Relaxed structures: P-43m Cu3VS4(110) on Fm-3m K2S(110)

1 cell of Cu3VS4(110) on 1 of K2S(110), with [001] along [1-10]; the film is strained by −2.5% and −2.5% in the plane and +1.9% along its normal. The learned potential PET-MAD placed the film on the substrate, for up to three pairs of terminations. DFT then relaxed up to 6 Å on each side of the interface, with the rest of the substrate held and the rest of the film rigid, and the same atoms of each slab alone.

The interface (18 Cu, 14 K, 31 S and 6 V atoms), relaxed in r2SCAN+rVV10:
69
Lattice="5.2082 0 0 0 7.3655 0 0 0 53.76" pbc="T T F"
K 2.602 1.71 6.89
K 2.602 5.657 6.889
S 5.204 7.364 7.058
S 2.598 3.683 9.405
K 5.205 1.86 9.518
K 5.205 5.505 9.522
S 0 0 12.069
K 2.604 1.841 12.069
K 2.604 5.524 12.069
K 0 1.841 14.674
S 2.604 3.683 14.674
K 0 5.524 14.674
S 0 0 17.278
K 2.604 1.841 17.278
K 2.604 5.524 17.278
K 0 1.874 19.81
S 2.621 3.679 19.875
K 0.018 5.447 19.858
K 2.54 1.678 22.214
S 0.015 7.221 22.296
K 2.678 5.44 22.837
S 0.504 3.243 23.936
Cu 4.898 1.16 24
S 3.338 1.199 25.629
Cu 1.917 3.016 25.721
V 4.511 3.09 25.745
S 3.238 4.839 25.86
S 0.578 2.998 27.546
Cu 4.472 1.163 27.623
Cu 4.488 4.837 27.736
S 0.572 6.696 27.789
S 3.273 1.177 29.577
S 3.255 4.916 29.63
Cu 1.919 6.737 29.598
V 4.525 6.726 29.601
S 0.577 6.738 31.414
Cu 4.49 1.217 31.521
Cu 4.487 4.896 31.524
S 0.579 3.057 31.633
S 3.274 1.246 33.447
Cu 1.923 3.051 33.45
V 4.533 3.055 33.449
S 3.266 4.861 33.449
S 0.577 3.055 35.265
Cu 4.487 1.213 35.375
Cu 4.49 4.9 35.372
S 0.579 6.739 35.484
S 3.266 1.179 37.3
S 3.274 4.929 37.298
Cu 1.923 6.734 37.301
V 4.533 6.738 37.3
S 0.577 6.738 39.116
Cu 4.49 1.217 39.223
Cu 4.487 4.896 39.226
S 0.579 3.057 39.335
S 3.274 1.246 41.149
Cu 1.923 3.051 41.152
V 4.533 3.055 41.151
S 3.266 4.861 41.151
S 0.575 3.056 42.96
Cu 4.438 1.228 43.103
Cu 4.508 4.925 43.062
S 0.577 6.776 43.232
S 3.235 4.873 44.941
V 4.518 6.764 45.038
S 3.29 1.157 45.062
Cu 1.915 6.717 45.061
Cu 4.74 4.769 46.505
S 0.557 6.646 46.875

The strained slab of P-43m Cu3VS4(110) alone (18 Cu, 24 S and 6 V atoms), relaxed in r2SCAN+rVV10:
48
Lattice="5.2082 0 0 0 7.3655 0 0 0 36" pbc="T T F"
S 0.552 2.937 6.513
Cu 4.655 1.105 6.827
Cu 1.909 3.037 8.32
V 4.514 3.063 8.349
S 3.284 4.834 8.305
S 3.231 1.189 8.462
S 0.578 3.094 10.158
Cu 4.508 1.253 10.339
Cu 4.433 4.91 10.26
S 0.561 6.741 10.413
S 3.256 1.185 12.233
S 3.256 4.924 12.219
Cu 1.91 6.735 12.224
V 4.515 6.733 12.225
S 0.564 6.733 14.038
Cu 4.477 1.212 14.145
Cu 4.473 4.891 14.148
S 0.566 3.052 14.257
S 3.261 1.241 16.071
Cu 1.91 3.046 16.074
V 4.519 3.051 16.073
S 3.253 4.856 16.073
S 0.564 3.05 17.889
Cu 4.473 1.208 17.999
Cu 4.477 4.895 17.996
S 0.566 6.734 18.108
S 3.253 1.174 19.924
S 3.261 4.924 19.922
Cu 1.91 6.729 19.925
V 4.519 6.733 19.924
S 0.564 6.733 21.74
Cu 4.477 1.212 21.847
Cu 4.473 4.891 21.85
S 0.566 3.052 21.959
S 3.261 1.241 23.773
Cu 1.91 3.046 23.776
V 4.519 3.051 23.775
S 3.253 4.856 23.775
S 0.562 3.051 25.584
Cu 4.425 1.223 25.727
Cu 4.495 4.92 25.686
S 0.564 6.771 25.856
S 3.222 4.868 27.565
S 3.277 1.152 27.686
Cu 1.902 6.712 27.685
V 4.505 6.759 27.662
Cu 4.727 4.764 29.129
S 0.543 6.641 29.499
